Relaxed structures from a DFT study of the Al-terminated θ-CuAl2(110) / 7 atomic planes of N-terminated rock-salt TaN(111) / Al-terminated θ-CuAl2(110) junction

They can include metastable forms and reference structures, such as a clean host or a free molecule. Learned potentials proposed many of the starting structures, and made any amorphous part.

The stack (Al60Cu36N28Ta21), relaxed in r2SCAN under constraints:
145
Lattice="8.3129 0 0 -4.0687 7.2488 0 0 0 45" pbc="T T F"
Al 3.51 1.262 6.5
Al -0.617 3.678 6.5
Al 3.568 6.095 6.5
Cu 1.417 0.054 7.284
Cu -0.647 1.262 7.284
Cu 5.603 2.47 7.284
Cu 3.539 3.678 7.284
Cu 1.476 4.886 7.284
Cu -0.588 6.095 7.284
Al 5.573 0.054 8.069
Al 1.446 2.47 8.069
Al -2.681 4.886 8.069
Al 0.004 0.006 9.419
Al 2.83 0.101 9.419
Al 4.189 2.423 9.419
Al -1.297 2.518 9.419
Al 0.062 4.839 9.419
Al 2.889 4.934 9.419
Al 5.573 0.054 10.769
Al 1.446 2.47 10.769
Al -2.681 4.886 10.769
Cu 5.612 2.45 11.527
Cu 3.554 3.682 11.535
Cu 1.477 4.891 11.549
Cu -0.607 6.09 11.518
Cu 1.404 0.072 11.55
Cu -0.641 1.259 11.555
Al 3.506 1.258 12.31
Al -0.624 3.66 12.324
Al 3.579 6.114 12.378
Al 2.081 3.479 13.547
Al 5.013 3.701 13.617
Al -2.057 6.064 13.633
Al 0.812 6.266 13.557
Al 6.326 1.271 13.744
Al 0.704 1.182 13.879
Al 3.473 1.239 15.091
Al -0.679 3.571 15.13
Al 3.649 6.196 15.204
Cu 1.478 4.903 15.459
Cu 3.564 3.747 15.563
Cu -0.655 5.99 15.583
Cu 5.514 2.4 15.824
Cu 1.537 0.11 16.186
Cu -0.668 1.26 16.224
Al 1.535 2.703 16.501
Al 1.392 7.122 16.525
Al 5.559 4.808 16.837
N 2.152 0.171 18.32
N 7.505 1.188 18.347
N -1.419 4.279 18.282
N 4.174 5.244 18.271
N 1.114 6.443 18.3
N 4.56 2.153 18.416
N 1.604 3.199 18.354
Ta 6.259 2.555 19.23
Ta 0.388 4.739 19.227
Ta 3.827 0.444 19.339
Ta 0.907 1.482 19.26
Ta 3.445 3.728 19.376
Ta 2.967 6.572 19.463
Ta -2.429 5.681 19.565
N -0.145 2.867 20.642
N 2.066 4.828 20.625
N 5.827 0.87 20.686
N 2.802 1.844 20.706
N 5.178 3.756 20.663
N -0.471 6.061 20.659
N -3.69 7.205 20.678
Ta -1.355 4.395 21.735
Ta 4.047 5.322 21.734
Ta -1.874 7.231 21.798
Ta 1.283 6.332 21.984
Ta 7.568 1.278 22.096
Ta 4.57 2.091 22.07
Ta 1.619 3.154 22.071
N 3.868 0.313 23.126
N 6.369 2.766 23.12
N 3.554 3.665 23.142
N 0.345 4.678 23.1
N -2.534 5.614 23.08
N 1.112 1.312 23.222
N 3.126 6.723 23.171
Ta 5.729 0.82 24.205
Ta -0.064 2.912 24.347
Ta 2.271 5.028 24.255
Ta 2.805 1.918 24.4
Ta 5.241 3.945 24.613
Ta -0.55 6.024 24.55
Ta -3.783 7.216 24.669
N -1.337 4.363 25.449
N 4.08 5.359 25.43
N 2.19 0.06 25.493
N 7.416 1.31 25.539
N 4.695 2.201 25.478
N 1.695 3.342 25.471
N 1.15 6.354 25.487
Al 6.053 1.786 26.906
Al 1.866 3.962 27.234
Al -2.063 6.785 27.315
Cu 4.059 5.389 27.502
Cu 1.815 6.506 27.564
Cu -2.058 4.244 27.673
Cu 4.039 0.668 28.159
Cu -0.17 2.873 28.155
Cu 1.925 1.763 28.305
Al 8.035 0.448 28.547
Al 4.106 3.088 28.58
Al -0.092 5.383 28.688
Al 2.7 5.453 29.835
Al -2.924 5.338 29.88
Al 5.467 0.579 30.074
Al -1.623 2.94 30.069
Al 2.566 0.334 30.173
Al 1.297 3.195 30.176
Al -0.183 0.532 31.341
Al 4.019 2.983 31.36
Al -0.119 5.381 31.421
Cu 1.918 1.756 32.145
Cu 4.039 5.385 32.135
Cu 4.005 0.555 32.181
Cu -0.169 2.958 32.173
Cu -2.226 4.192 32.158
Cu 1.993 6.569 32.151
Al 6.074 1.757 32.93
Al 1.947 4.173 32.93
Al -2.181 6.59 32.93
Al 0.504 1.709 34.28
Al 3.331 1.805 34.28
Al 4.69 4.126 34.28
Al -0.797 4.221 34.28
Al 0.563 6.542 34.28
Al 3.389 6.637 34.28
Al 6.074 1.757 35.63
Al 1.947 4.173 35.63
Al -2.181 6.59 35.63
Cu 3.981 0.549 36.415
Cu 1.917 1.757 36.415
Cu -0.146 2.965 36.415
Cu -2.21 4.173 36.415
Cu 4.039 5.381 36.415
Cu 1.976 6.59 36.415
Al -0.175 0.549 37.199
Al 4.01 2.965 37.199
Al -0.117 5.381 37.199

The stack (Al60Cu36N28Ta21), relaxed in r2SCAN under constraints:
145
Lattice="8.3129 0 0 -4.0687 7.2488 0 0 0 45" pbc="T T F"
Al 3.51 1.262 6.5
Al -0.617 3.678 6.5
Al 3.568 6.095 6.5
Cu 1.417 0.054 7.284
Cu -0.647 1.262 7.284
Cu 5.603 2.47 7.284
Cu 3.539 3.678 7.284
Cu 1.476 4.886 7.284
Cu -0.588 6.095 7.284
Al 5.573 0.054 8.069
Al 1.446 2.47 8.069
Al -2.681 4.886 8.069
Al 0.004 0.006 9.419
Al 2.83 0.101 9.419
Al 4.189 2.423 9.419
Al -1.297 2.518 9.419
Al 0.062 4.839 9.419
Al 2.889 4.934 9.419
Al 5.573 0.054 10.769
Al 1.446 2.47 10.769
Al -2.681 4.886 10.769
Cu -0.623 1.269 11.52
Cu 3.517 3.671 11.527
Cu 1.461 4.906 11.54
Cu 1.433 0.035 11.551
Cu 5.603 2.468 11.552
Cu -0.589 6.097 11.563
Al -0.608 3.696 12.334
Al 3.567 6.096 12.281
Al 3.503 1.245 12.36
Al 6.25 1.045 13.525
Al 4.983 3.91 13.515
Al 0.836 1.3 13.626
Al 2.066 3.662 13.63
Al 0.755 6.056 13.81
Al -1.934 6.172 13.863
Al 3.586 6.109 15.021
Al -0.511 3.794 15.111
Al 3.398 1.171 15.153
Cu 5.601 2.469 15.384
Cu -0.596 1.379 15.542
Cu 3.512 3.595 15.544
Cu 1.625 4.98 16.028
Cu -0.584 6.106 16.17
Cu -2.825 7.238 16.155
Al 5.669 0.246 16.41
Al 5.564 4.674 16.399
Al 1.422 2.53 16.796
N 0.625 0.017 18.208
N 5.894 0.926 18.164
N 2.815 2.123 18.178
N 5.444 4.148 18.228
N 2.407 5.1 18.224
N -0.561 6.162 18.24
N 0.074 3.04 18.251
Ta 6.533 2.568 19.071
Ta 0.66 4.837 19.084
Ta 3.595 3.678 19.21
Ta -2.369 5.972 19.21
Ta 4.06 0.757 19.337
Ta 3.056 6.823 19.423
Ta 1.19 1.626 19.491
N 4.91 2.552 20.512
N 1.083 6.414 20.505
N 2.426 0.118 20.632
N -0.682 1.505 20.56
N 1.78 3.504 20.574
N -1.067 4.447 20.609
N 4.38 5.38 20.553
Ta 0.516 0.03 21.645
Ta 5.825 0.926 21.589
Ta 3.029 2.003 21.643
Ta 2.535 5.227 21.659
Ta -0.01 3.143 21.971
Ta 5.559 4.157 21.961
Ta -0.506 6.105 21.994
N 4.205 0.8 23.044
N 1.302 1.666 23.01
N 6.438 2.592 23.029
N 3.601 3.785 22.972
N 3.131 6.874 23.025
N 0.869 4.676 23.069
N -2.433 5.947 23.079
Ta 1.294 6.473 24.135
Ta -1.113 4.417 24.222
Ta 2.526 0.181 24.331
Ta -0.563 1.494 24.262
Ta 4.891 2.255 24.479
Ta 4.356 5.549 24.525
Ta 1.9 3.463 24.553
N 6.022 0.926 25.278
N 3.023 1.999 25.321
N 2.534 5.165 25.271
N 0.645 0.036 25.396
N 0.136 3.016 25.39
N 5.338 4.043 25.427
N -0.364 6.178 25.419
Al 0.547 0.725 27.177
Al 0.403 5.98 27.155
Al 4.949 3.571 27.276
Cu 2.712 2.178 27.458
Cu 0.491 3.326 27.451
Cu 4.789 1.109 28.039
Cu 2.657 6.981 28.09
Cu -1.418 4.707 28.229
Al 2.548 4.54 28.33
Cu 4.728 5.785 28.299
Al 6.916 2.206 28.653
Al -1.444 7.172 28.741
Al 1.314 2.359 29.831
Al 4.002 2.255 30.066
Al 1.276 7.089 30.142
Al 8.26 0.038 30.161
Al 5.472 4.491 30.235
Al 0.008 4.733 30.15
Al 2.697 4.659 31.258
Al 6.85 2.267 31.449
Al -1.417 7.122 31.489
Cu 4.737 1.076 32.25
Cu 2.667 2.282 32.208
Cu 0.632 3.464 32.203
Cu 4.786 5.885 32.203
Cu 2.725 7.086 32.204
Cu -1.433 4.684 32.264
Al 0.585 1.059 32.99
Al 4.77 3.475 32.99
Al 0.643 5.891 32.99
Al 3.328 1.011 34.34
Al 6.154 1.106 34.34
Al -0.8 3.427 34.34
Al 2.027 3.522 34.34
Al 3.386 5.844 34.34
Al -2.1 5.939 34.34
Al 0.585 1.059 35.69
Al 4.77 3.475 35.69
Al 0.643 5.891 35.69
Cu 4.741 1.059 36.475
Cu 2.677 2.267 36.475
Cu 0.614 3.475 36.475
Cu -1.45 4.683 36.475
Cu 4.799 5.891 36.475
Cu 2.736 7.099 36.475
Al 6.834 2.267 37.259
Al 2.707 4.683 37.259
Al -1.421 7.099 37.259

The stack (Al60Cu36N28Ta21), relaxed in r2SCAN under constraints:
145
Lattice="8.3129 0 0 -4.0687 7.2488 0 0 0 45" pbc="T T F"
Al 3.51 1.262 6.5
Al -0.617 3.678 6.5
Al 3.568 6.095 6.5
Cu 1.417 0.054 7.284
Cu -0.647 1.262 7.284
Cu 5.603 2.47 7.284
Cu 3.539 3.678 7.284
Cu 1.476 4.886 7.284
Cu -0.588 6.095 7.284
Al 5.573 0.054 8.069
Al 1.446 2.47 8.069
Al -2.681 4.886 8.069
Al 0.004 0.006 9.419
Al 2.83 0.101 9.419
Al 4.189 2.423 9.419
Al -1.297 2.518 9.419
Al 0.062 4.839 9.419
Al 2.889 4.934 9.419
Al 5.573 0.054 10.769
Al 1.446 2.47 10.769
Al -2.681 4.886 10.769
Cu 1.429 0.035 11.548
Cu -0.628 1.266 11.519
Cu 3.524 3.675 11.534
Cu 1.466 4.906 11.528
Cu 5.602 2.467 11.551
Cu -0.593 6.097 11.553
Al -0.611 3.697 12.329
Al 3.572 6.099 12.311
Al 3.5 1.242 12.374
Al 4.994 3.877 13.55
Al 6.263 1.091 13.56
Al 0.826 1.293 13.628
Al 2.071 3.655 13.621
Al 0.754 6.083 13.744
Al -1.936 6.172 13.87
Al -0.554 3.79 15.134
Al 3.606 6.113 15.088
Al 3.435 1.163 15.195
Cu 5.607 2.462 15.467
Cu -0.578 1.366 15.578
Cu 3.517 3.609 15.574
Cu 1.564 4.949 15.833
Cu 1.301 0.004 16.164
Cu -0.563 6.103 16.224
Al 5.688 0.219 16.497
Al 5.548 4.677 16.498
Al 1.504 2.534 16.829
N 5.96 0.925 18.262
N 2.88 2.12 18.27
N 0.162 3.073 18.292
N -3.4 7.196 18.332
N 5.478 4.192 18.355
N 2.489 5.21 18.432
N -0.443 6.183 18.363
Ta 6.623 2.606 19.146
Ta 0.767 4.785 19.213
Ta 3.614 3.641 19.334
Ta -2.161 5.931 19.296
Ta 3.241 6.908 19.379
Ta 4.134 0.799 19.47
Ta 1.202 1.685 19.588
N -0.759 1.373 20.613
N 4.996 2.609 20.574
N 2.454 0.157 20.72
N 1.91 3.629 20.662
N -1.033 4.511 20.685
N 4.279 5.528 20.713
N 1.286 6.555 20.675
Ta 3.046 2.04 21.738
Ta 0.582 0.14 21.814
Ta 0.154 2.96 21.778
Ta 5.797 1.14 21.894
Ta 5.491 4.205 22.047
Ta 2.45 5.305 22.072
Ta -0.353 6.141 22.076
N 6.792 2.704 23.135
N 3.495 3.722 23.077
N -2.27 6.034 23.13
N 4.081 0.702 23.177
N 1.328 1.702 23.151
N 0.719 4.575 23.182
N 3.111 7.113 23.165
Ta 4.859 2.508 24.193
Ta 4.294 5.445 24.285
Ta 1.333 6.482 24.304
Ta -1.17 4.514 24.387
Ta 2.463 0.205 24.556
Ta -0.705 1.382 24.63
Ta 1.954 3.459 24.605
N 5.869 1.089 25.488
N 3.117 2.008 25.457
N 0.113 3.092 25.496
N 5.41 4.134 25.47
N 2.51 5.144 25.466
N -0.424 6.196 25.534
N -3.475 7.214 25.466
Al 4.477 1.483 26.867
Al 4.635 6.545 27.24
Al 0.268 3.71 27.298
Cu 4.741 4.005 27.494
Cu 2.472 5.109 27.508
Cu 0.236 6.245 27.576
Cu 2.438 0.382 28.147
Cu 6.548 2.589 28.152
Cu 0.341 1.488 28.312
Al 2.56 2.799 28.521
Al 6.451 0.171 28.551
Al -1.699 5.119 28.674
Al 3.818 5.032 29.809
Al 1.127 5.164 29.837
Al 3.891 0.291 30.05
Al 5.11 2.653 30.054
Al 0.972 0.035 30.163
Al -0.293 2.927 30.166
Al 6.56 0.251 31.337
Al 2.447 2.7 31.314
Al -1.689 5.103 31.41
Cu 0.346 1.479 32.124
Cu 4.514 3.913 32.129
Cu 2.468 5.099 32.106
Cu 0.422 6.291 32.135
Cu 2.435 0.278 32.154
Cu 6.569 2.679 32.157
Al 4.502 1.478 32.907
Al 0.375 3.894 32.907
Al 4.561 6.31 32.907
Al 7.245 1.43 34.257
Al 1.759 1.525 34.257
Al 3.118 3.846 34.257
Al 5.945 3.942 34.257
Al -1.009 6.263 34.257
Al 1.817 6.358 34.257
Al 4.502 1.478 35.607
Al 0.375 3.894 35.607
Al 4.561 6.31 35.607
Cu 2.409 0.27 36.392
Cu 0.346 1.478 36.392
Cu 6.595 2.686 36.392
Cu 4.531 3.894 36.392
Cu 2.468 5.102 36.392
Cu 0.404 6.31 36.392
Al 6.566 0.27 37.176
Al 2.438 2.686 37.176
Al -1.689 5.102 37.176

The stack (Al60Cu36N28Ta21), relaxed in r2SCAN under constraints:
145
Lattice="8.3129 0 0 -4.0687 7.2488 0 0 0 45" pbc="T T F"
Al 3.51 1.262 6.5
Al -0.617 3.678 6.5
Al 3.568 6.095 6.5
Cu 1.417 0.054 7.284
Cu -0.647 1.262 7.284
Cu 5.603 2.47 7.284
Cu 3.539 3.678 7.284
Cu 1.476 4.886 7.284
Cu -0.588 6.095 7.284
Al 5.573 0.054 8.069
Al 1.446 2.47 8.069
Al -2.681 4.886 8.069
Al 0.004 0.006 9.419
Al 2.83 0.101 9.419
Al 4.189 2.423 9.419
Al -1.297 2.518 9.419
Al 0.062 4.839 9.419
Al 2.889 4.934 9.419
Al 5.573 0.054 10.769
Al 1.446 2.47 10.769
Al -2.681 4.886 10.769
Cu -0.626 1.266 11.518
Cu 3.522 3.673 11.535
Cu 1.465 4.907 11.531
Cu 1.431 0.036 11.551
Cu 5.601 2.465 11.551
Cu -0.594 6.097 11.557
Al -0.61 3.695 12.321
Al 3.572 6.099 12.299
Al 3.5 1.244 12.38
Al 6.263 1.073 13.545
Al 4.995 3.894 13.535
Al 0.827 1.297 13.63
Al 2.063 3.658 13.621
Al 0.75 6.081 13.756
Al -1.939 6.179 13.88
Al -0.549 3.79 15.104
Al 3.605 6.112 15.059
Al 3.404 1.167 15.196
Cu 5.592 2.46 15.43
Cu -0.587 1.376 15.569
Cu 3.51 3.605 15.562
Cu 1.574 4.952 15.863
Cu 1.266 0.001 16.198
Cu -0.576 6.101 16.202
Al 5.69 0.211 16.44
Al 5.559 4.681 16.444
Al 1.435 2.55 16.83
N 5.971 0.899 18.191
N 2.86 2.107 18.21
N 0.696 0.012 18.304
N 0.154 3.042 18.311
N 5.491 4.187 18.29
N 2.501 5.118 18.341
N -0.487 6.154 18.296
Ta 6.556 2.569 19.097
Ta 0.733 4.827 19.146
Ta 3.646 3.598 19.251
Ta -2.272 5.965 19.255
Ta 4.152 0.771 19.38
Ta 3.127 6.798 19.464
Ta 1.25 1.634 19.567
N -0.638 1.482 20.54
N 4.987 2.595 20.551
N 1.904 3.514 20.625
N 4.433 5.512 20.642
N 1.146 6.432 20.562
N 2.516 0.132 20.69
N -0.961 4.405 20.662
Ta 5.923 0.964 21.611
Ta 3.173 2.01 21.73
Ta 2.588 5.27 21.739
Ta 0.663 0.186 21.841
Ta 0.137 3.031 21.964
Ta 5.586 4.241 21.986
Ta -0.44 6.085 22.008
N 6.491 2.633 23.04
N 3.685 3.769 23.04
N 3.108 6.913 23.021
N 4.292 0.744 23.112
N 0.936 4.644 23.085
N 1.564 1.68 23.25
N -2.248 6.09 23.175
Ta -0.463 1.444 24.187
Ta -1.024 4.48 24.208
Ta 1.275 6.433 24.217
Ta 4.466 5.309 24.339
Ta 5.02 2.223 24.577
Ta 1.871 3.477 24.557
Ta 2.292 0.233 24.747
N 6.114 0.839 25.406
N 5.502 4.008 25.353
N 2.594 5.225 25.422
N -0.398 6.188 25.401
N 3.147 2.013 25.462
N 0.123 3.118 25.473
N -3.587 7.151 25.489
Al 3.084 6.83 26.531
Al -0.453 3.698 27.202
Al 3.429 1.682 27.338
Cu -0.57 6.322 27.486
Cu 1.385 0.306 27.938
Cu 5.617 2.759 28.077
Cu 1.498 5.139 28.062
Cu 3.592 4.021 28.206
Cu -0.693 1.458 28.25
Al 5.474 0.295 28.654
Al -2.533 5.164 28.67
Al 1.461 2.716 28.821
Al 2.813 0.29 30.021
Al 0.082 5.178 30.095
Al 0.07 0.236 30.188
Al 4.168 2.638 30.181
Al -1.27 2.851 30.199
Al 2.874 5.243 30.187
Al 5.583 0.325 31.443
Al 1.45 2.756 31.54
Al -2.66 5.177 31.473
Cu 1.443 0.342 32.268
Cu -0.639 1.536 32.276
Cu 5.607 2.744 32.257
Cu 3.546 3.966 32.265
Cu 1.472 5.176 32.277
Cu -0.577 6.389 32.253
Al 3.518 1.548 33.035
Al -0.61 3.964 33.035
Al 3.576 6.38 33.035
Al 6.261 1.5 34.385
Al 0.774 1.595 34.385
Al 2.133 3.917 34.385
Al 4.96 4.012 34.385
Al -1.994 6.333 34.385
Al 0.833 6.428 34.385
Al 3.518 1.548 35.735
Al -0.61 3.964 35.735
Al 3.576 6.38 35.735
Cu 1.425 0.34 36.519
Cu -0.639 1.548 36.519
Cu 5.61 2.756 36.519
Cu 3.547 3.964 36.519
Cu 1.483 5.172 36.519
Cu -0.58 6.38 36.519
Al 5.581 0.34 37.303
Al 1.454 2.756 37.303
Al -2.673 5.172 37.303

The stack (Al60Cu36N28Ta21), relaxed in r2SCAN under constraints:
145
Lattice="8.3129 0 0 -4.0687 7.2488 0 0 0 45" pbc="T T F"
Al 3.51 1.262 6.5
Al -0.617 3.678 6.5
Al 3.568 6.095 6.5
Cu 1.417 0.054 7.284
Cu -0.647 1.262 7.284
Cu 5.603 2.47 7.284
Cu 3.539 3.678 7.284
Cu 1.476 4.886 7.284
Cu -0.588 6.095 7.284
Al 5.573 0.054 8.069
Al 1.446 2.47 8.069
Al -2.681 4.886 8.069
Al 0.004 0.006 9.419
Al 2.83 0.101 9.419
Al 4.189 2.423 9.419
Al -1.297 2.518 9.419
Al 0.062 4.839 9.419
Al 2.889 4.934 9.419
Al 5.573 0.054 10.769
Al 1.446 2.47 10.769
Al -2.681 4.886 10.769
Cu 1.416 0.055 11.543
Cu -0.658 1.264 11.524
Cu 5.604 2.48 11.549
Cu 3.559 3.682 11.544
Cu 1.478 4.874 11.523
Cu -0.592 6.084 11.544
Al 3.524 1.27 12.334
Al -0.615 3.663 12.339
Al 3.564 6.093 12.272
Al 0.747 1.341 13.614
Al 2.186 3.579 13.623
Al -2.045 5.959 13.616
Al 0.843 6.185 13.595
Al 6.263 1.26 13.694
Al 4.911 3.606 13.822
Al 3.574 6.041 14.99
Al 3.636 1.262 15.133
Al -0.723 3.634 15.121
Cu 1.415 4.802 15.545
Cu 1.457 0.112 15.596
Cu -0.637 1.225 15.723
Cu -0.582 6.104 15.697
Cu 3.48 3.64 15.961
Cu 5.621 2.42 16.297
Al -2.743 5.023 16.449
Al 1.638 7.053 16.569
Al 0.967 2.896 17.218
N 2.654 3.222 18.225
N 0.502 1.305 18.339
N -2.974 5.363 18.329
N 2.242 6.495 18.289
N 5.808 2.274 18.391
N -0.041 4.167 18.373
N 3.42 0.122 18.507
Ta 4.438 3.606 19
Ta -1.115 5.569 19.206
Ta 3.977 6.779 19.228
Ta 2.31 1.436 19.468
Ta -0.842 2.516 19.536
Ta 5.233 0.577 19.614
Ta 1.728 4.736 19.558
N 3.757 5.044 20.5
N 4.046 2.119 20.628
N 7.212 0.796 20.715
N 1.081 2.867 20.658
N -1.831 4.089 20.714
N 0.371 5.923 20.73
N -2.46 7.133 20.719
Ta 2.304 6.387 21.728
Ta 2.843 3.529 21.777
Ta 3.458 0.209 21.927
Ta 5.868 2.245 21.861
Ta -0.015 4.141 22.047
Ta -2.978 5.464 22.003
Ta 0.524 1.289 22.1
N 5.3 0.556 23.123
N 2.464 1.748 23.101
N 4.662 3.61 23.113
N 3.946 6.865 23.113
N 1.758 4.804 23.169
N -1.193 5.545 23.242
N -0.923 2.675 23.387
Ta -2.391 7.106 24.228
Ta 1.113 2.939 24.272
Ta 3.686 5.164 24.314
Ta 0.526 6.236 24.373
Ta 7.167 0.881 24.594
Ta 3.956 2.098 24.617
Ta -1.609 4.067 24.933
N 3.492 0.308 25.337
N 0.586 1.187 25.544
N 5.806 2.298 25.52
N 2.886 3.502 25.459
N -2.975 5.418 25.461
N 2.341 6.364 25.499
N 0.208 4.457 25.613
Al 1.879 4.768 26.621
Al 1.175 0.622 27.268
Al 5.566 2.637 27.401
Cu -2.797 5.246 27.557
Cu -0.679 4.015 27.917
Cu 3.458 6.439 28.127
Cu 3.397 1.559 28.155
Cu 5.429 0.303 28.257
Cu 1.402 2.867 28.305
Al 3.543 4.029 28.729
Al -0.821 6.402 28.724
Al -0.754 1.616 28.868
Al -2.102 4.052 30.055
Al 4.857 1.7 30.238
Al 0.624 4.088 30.228
Al 2.069 6.326 30.24
Al -3.448 6.403 30.161
Al 1.972 1.482 30.258
Al 3.429 4.002 31.511
Al -0.71 6.397 31.525
Al -0.751 1.572 31.586
Cu 5.466 0.361 32.315
Cu 3.405 1.582 32.313
Cu 1.337 2.793 32.329
Cu -0.744 3.984 32.315
Cu -2.791 5.186 32.309
Cu 3.47 6.401 32.332
Al 1.309 0.363 33.088
Al 5.494 2.779 33.088
Al 1.367 5.196 33.088
Al 4.052 0.315 34.438
Al 6.878 0.411 34.438
Al -0.076 2.732 34.438
Al 2.751 2.827 34.438
Al 4.11 5.148 34.438
Al -1.376 5.243 34.438
Al 1.309 0.363 35.788
Al 5.494 2.779 35.788
Al 1.367 5.196 35.788
Cu 5.465 0.363 36.572
Cu 3.401 1.571 36.572
Cu 1.338 2.779 36.572
Cu -0.726 3.987 36.572
Cu -2.789 5.196 36.572
Cu 3.46 6.404 36.572
Al -0.755 1.571 37.357
Al 3.431 3.987 37.357
Al -0.697 6.404 37.357

The stack (Al60Cu36N28Ta21), relaxed in r2SCAN under constraints:
145
Lattice="8.3129 0 0 -4.0687 7.2488 0 0 0 45" pbc="T T F"
Al 3.51 1.262 6.5
Al -0.617 3.678 6.5
Al 3.568 6.095 6.5
Cu 1.417 0.054 7.284
Cu -0.647 1.262 7.284
Cu 5.603 2.47 7.284
Cu 3.539 3.678 7.284
Cu 1.476 4.886 7.284
Cu -0.588 6.095 7.284
Al 5.573 0.054 8.069
Al 1.446 2.47 8.069
Al -2.681 4.886 8.069
Al 0.004 0.006 9.419
Al 2.83 0.101 9.419
Al 4.189 2.423 9.419
Al -1.297 2.518 9.419
Al 0.062 4.839 9.419
Al 2.889 4.934 9.419
Al 5.573 0.054 10.769
Al 1.446 2.47 10.769
Al -2.681 4.886 10.769
Cu 1.412 0.062 11.52
Cu -0.674 1.251 11.55
Cu 3.572 3.695 11.541
Cu 1.487 4.878 11.516
Cu -0.592 6.088 11.526
Cu 5.603 2.472 11.573
Al 3.516 1.281 12.322
Al -0.617 3.658 12.308
Al 3.571 6.095 12.334
Al 0.896 6.255 13.527
Al 0.777 1.337 13.603
Al 2.196 3.57 13.603
Al -2.095 5.973 13.57
Al 6.315 1.319 13.821
Al 4.913 3.63 13.863
Al 3.684 1.318 15.139
Al -0.674 3.693 15.104
Al 3.559 6.165 15.143
Cu 1.464 4.867 15.456
Cu -0.586 6.123 15.473
Cu 1.509 0.147 15.623
Cu -0.48 1.374 15.787
Cu 3.519 3.709 16.005
Cu 5.723 2.536 16.256
Al -2.652 5.085 16.561
Al 1.24 2.893 17.187
Al 0.793 6.054 17.422
N 2.863 3.263 18.261
N 0.705 1.332 18.38
N 6.083 2.294 18.369
N 0.241 4.326 18.359
N -2.819 5.362 18.433
N 2.424 6.401 18.415
N 3.763 0.025 18.457
Ta 4.241 6.773 19.144
Ta 5.443 0.778 19.445
Ta 2.659 1.473 19.403
Ta 4.625 3.539 19.423
Ta -0.485 2.73 19.537
Ta -1.017 5.545 19.624
Ta 1.948 4.648 19.686
N 7.267 0.79 20.694
N -1.835 3.923 20.722
N 3.838 5.208 20.702
N -2.23 7.132 20.689
N 1.214 2.842 20.811
N 0.807 6.084 20.77
N 4.284 1.795 20.859
Ta 3.107 3.311 21.768
Ta 6.119 2.312 22.026
Ta -2.624 5.386 22.035
Ta 3.657 0.058 22.061
Ta 0.609 1.151 22.145
Ta 0.004 4.351 22.052
Ta 2.499 6.403 22.078
N 4.807 3.634 23.124
N 2.576 1.591 23.177
N 1.913 4.536 23.164
N 4.371 6.608 23.188
N 5.379 0.684 23.266
N -0.609 2.631 23.415
N -1.163 5.172 23.648
Ta 0.715 6.053 24.347
Ta 3.785 5.045 24.446
Ta -2.117 6.955 24.363
Ta 7.203 0.652 24.482
Ta 1.262 2.679 24.458
Ta 4.172 1.826 24.708
Ta -1.47 3.954 25.286
N 3.613 0.171 25.522
N 3.045 3.328 25.488
N 0.733 1.07 25.575
N 5.979 2.154 25.62
N -2.883 5.311 25.621
N 2.491 6.191 25.586
N 0.431 4.265 25.709
Al 2.031 4.605 26.71
Al 1.205 0.399 27.306
Al 5.669 2.383 27.516
Cu -2.697 5.016 27.71
Cu -0.622 3.776 28.128
Cu 3.475 1.3 28.192
Cu 3.552 6.193 28.245
Cu 5.517 0.035 28.334
Cu 1.481 2.621 28.393
Al 3.622 3.767 28.811
Al -0.737 6.172 28.863
Al -0.668 1.356 28.986
Al -2.037 3.762 30.22
Al 2.071 1.237 30.346
Al 4.922 1.412 30.316
Al 0.715 3.849 30.335
Al -3.349 6.152 30.266
Al 2.161 6.094 30.352
Al 3.524 3.754 31.587
Al -0.655 1.323 31.699
Al -0.612 6.156 31.65
Cu 5.561 0.121 32.426
Cu 3.5 1.339 32.417
Cu 1.436 2.547 32.426
Cu -0.644 3.738 32.43
Cu -2.699 4.938 32.412
Cu 3.564 6.154 32.441
Al 1.405 0.118 33.194
Al 5.59 2.534 33.194
Al 1.463 4.951 33.194
Al 4.148 0.071 34.544
Al 6.974 0.166 34.544
Al 0.021 2.487 34.544
Al 2.847 2.582 34.544
Al 4.206 4.903 34.544
Al -1.28 4.998 34.544
Al 1.405 0.118 35.893
Al 5.59 2.534 35.893
Al 1.463 4.951 35.893
Cu 5.561 0.118 36.678
Cu 3.497 1.326 36.678
Cu 1.434 2.534 36.678
Cu -0.63 3.743 36.678
Cu -2.693 4.951 36.678
Cu 3.556 6.159 36.678
Al -0.659 1.326 37.462
Al 3.527 3.743 37.462
Al -0.6 6.159 37.462
